Relaxed surfaces of Sb2S2O11 (R32)

Miller indices refer to the conventional cell with roughly a = 4.9 Å, c = 26.8 Å. A slab's termination, or an adsorbate's site, needn't be the most stable one. Unless it was free, the lattice is the bulk crystal's, which may come from another functional.

A (0001) slab (22 O, 4 S and 4 Sb atoms), relaxed in r2SCAN+rVV10:
30
Lattice="4.8326 0 0 -2.4163 4.1852 0 0 0 31.9096" pbc="T T F"
O 0 0 7.134
S 0 0 8.542
O -0.56 1.298 9.097
O 1.572 3.052 9.097
O -1.013 4.021 9.097
Sb 0 2.79 10.389
O 3.19 0 11.434
O 0.821 1.423 11.434
O -1.594 2.762 11.434
Sb 2.416 1.395 12.479
O 1.402 0.172 13.772
O 3.982 1.128 13.772
O 1.865 2.885 13.772
S 0 0 14.321
O 0 0 15.731
O 0 2.79 16.179
S 0 2.79 17.588
O -0.85 1.662 18.138
O 1.402 2.618 18.138
O -0.551 4.09 18.138
Sb 2.416 1.395 19.431
O 3.238 0.028 20.475
O 0.821 1.367 20.475
O 3.19 2.79 20.475
Sb 0 0 21.521
O -0.56 1.492 22.812
O 1.404 2.954 22.812
O -0.844 3.924 22.812
S 0 2.79 23.367
O 0 2.79 24.775

A (0001) slab (33 O, 6 S and 6 Sb atoms), relaxed in r2SCAN+rVV10 with the first 17 atoms held:
45
Lattice="4.8326 0 0 -2.4163 4.1852 0 0 0 40.9466" pbc="T T F"
O 0 0 15.733
O 0 2.79 16.177
S 0 2.79 17.586
O -0.85 1.662 18.136
O 1.402 2.618 18.136
O -0.552 4.09 18.136
Sb 2.416 1.395 19.429
O 3.238 0.028 20.473
O 0.821 1.367 20.473
O 3.19 2.79 20.473
Sb 0 0 21.518
O -0.552 1.49 22.811
O 1.402 2.962 22.811
O -0.85 3.918 22.811
S 0 2.79 23.36
O 0 2.79 24.77
O 2.416 1.395 25.214
O 0 0 7.136
S 0 0 8.543
O -0.559 1.298 9.099
O 1.572 3.052 9.099
O -1.013 4.02 9.099
Sb 0 2.79 10.391
O 0.821 1.423 11.436
O -1.594 2.762 11.436
O 0.773 4.185 11.436
Sb 2.416 1.395 12.48
O 1.401 0.173 13.774
O 3.982 1.127 13.774
O 1.866 2.885 13.774
S 0 0 14.323
S 2.416 1.395 26.623
O 1.566 0.268 27.173
O 3.818 1.222 27.173
O 1.866 2.695 27.173
Sb 0 0 28.466
O 0.773 1.396 29.51
O -1.594 2.818 29.51
O 0.821 4.157 29.51
Sb 0 2.79 30.556
O 1.857 0.097 31.848
O 3.82 1.56 31.848
O 1.572 2.528 31.848
S 2.416 1.395 32.403
O 2.416 1.395 33.811
